Relaxed structures: I4/mmm Ba2ZrO4(001) on P42/mnm SnO2(110)

5 cells of Ba2ZrO4(001) on 4 of SnO2(110), with [120] along [1-12]; the film is strained by +1.6% and −3.1% in the plane and +0.7% along its normal. The learned potential PET-MAD placed the film on the substrate, for up to three pairs of terminations. DFT then relaxed up to 6 Å on each side of the interface, with the rest of the substrate held and the rest of the film rigid, and the same atoms of each slab alone.

The strained slab of I4/mmm Ba2ZrO4(001) alone (30 Ba, 60 O and 15 Zr atoms), relaxed in r2SCAN+rVV10:
105
Lattice="6.4097 6.7203 0 -6.4097 6.7203 0 0 0 30.72" pbc="T T F"
O 1.588 3.373 6.515
O -2.261 4.722 6.514
O 2.87 7.407 6.514
O -0.981 8.755 6.515
O 0.304 12.783 6.516
Ba -0.979 2.115 6.621
Ba 4.149 4.803 6.621
Ba 0.303 6.149 6.62
Ba -3.543 7.495 6.62
Ba 1.585 10.184 6.62
O 0.94 1.393 8.585
Zr 1.588 3.424 8.59
O -0.345 4.062 8.6
Zr -2.258 4.769 8.588
O -4.191 5.407 8.603
O 2.221 5.425 8.582
O -1.624 6.769 8.583
O 4.783 6.75 8.603
Zr 2.87 7.457 8.588
O 0.937 8.095 8.6
Zr -0.976 8.801 8.59
O -2.908 9.44 8.605
O 3.503 9.457 8.582
O -0.341 10.801 8.585
Zr 0.306 12.833 8.591
Ba -0.976 2.079 10.616
Ba 4.152 4.768 10.616
Ba 0.305 6.11 10.616
Ba -3.539 7.453 10.616
Ba 1.589 10.142 10.616
O 1.584 3.404 10.737
O -2.258 4.746 10.736
O 2.868 7.435 10.736
O -0.975 8.776 10.737
O 0.305 12.81 10.738
O -0.973 2.072 13.232
O 4.155 4.76 13.232
O 0.309 6.104 13.232
O -3.537 7.449 13.232
O 1.591 10.137 13.232
Ba 1.59 3.417 13.359
Ba -2.256 4.761 13.359
Ba 2.872 7.45 13.359
Ba -0.974 8.794 13.359
Ba 0.308 12.826 13.359
O 0.948 1.397 15.361
Zr -0.973 2.073 15.36
O -0.333 4.09 15.359
Zr 4.154 4.761 15.36
O -4.179 5.434 15.359
O 2.23 5.43 15.361
Zr 0.308 6.106 15.36
O -1.615 6.774 15.361
O 4.795 6.779 15.359
Zr -3.537 7.45 15.36
O 0.949 8.123 15.359
O -2.897 9.467 15.359
O 3.512 9.462 15.361
Zr 1.59 10.138 15.36
O -0.333 10.806 15.361
Ba 1.59 3.418 17.361
Ba -2.256 4.762 17.361
Ba 2.872 7.45 17.361
Ba -0.974 8.794 17.361
Ba 0.308 12.826 17.361
O -0.973 2.074 17.488
O 4.155 4.762 17.488
O 0.309 6.106 17.488
O -3.537 7.45 17.488
O 1.591 10.138 17.488
O 1.589 3.424 19.971
O -2.257 4.768 19.971
O 2.87 7.456 19.971
O -0.975 8.8 19.971
O 0.307 12.832 19.971
Ba -0.977 2.075 20.104
Ba 4.151 4.763 20.104
Ba 0.305 6.107 20.104
Ba -3.541 7.451 20.104
Ba 1.587 10.139 20.104
O 0.945 1.402 22.132
Zr 1.587 3.422 22.126
O -0.341 4.074 22.109
Zr -2.259 4.766 22.126
O -4.186 5.418 22.109
O 2.227 5.434 22.132
O -1.619 6.778 22.132
O 4.787 6.762 22.109
Zr 2.869 7.454 22.126
O 0.941 8.106 22.109
Zr -0.977 8.798 22.126
O -2.904 9.45 22.109
O 3.508 9.466 22.132
O -0.337 10.81 22.132
Zr 0.305 12.83 22.126
Ba -0.975 2.079 24.093
Ba 4.153 4.767 24.093
Ba 0.307 6.111 24.093
Ba -3.539 7.455 24.093
Ba 1.589 10.143 24.093
O 1.588 3.42 24.199
O -2.258 4.764 24.199
O 2.87 7.452 24.199
O -0.976 8.796 24.199
O 0.306 12.829 24.199
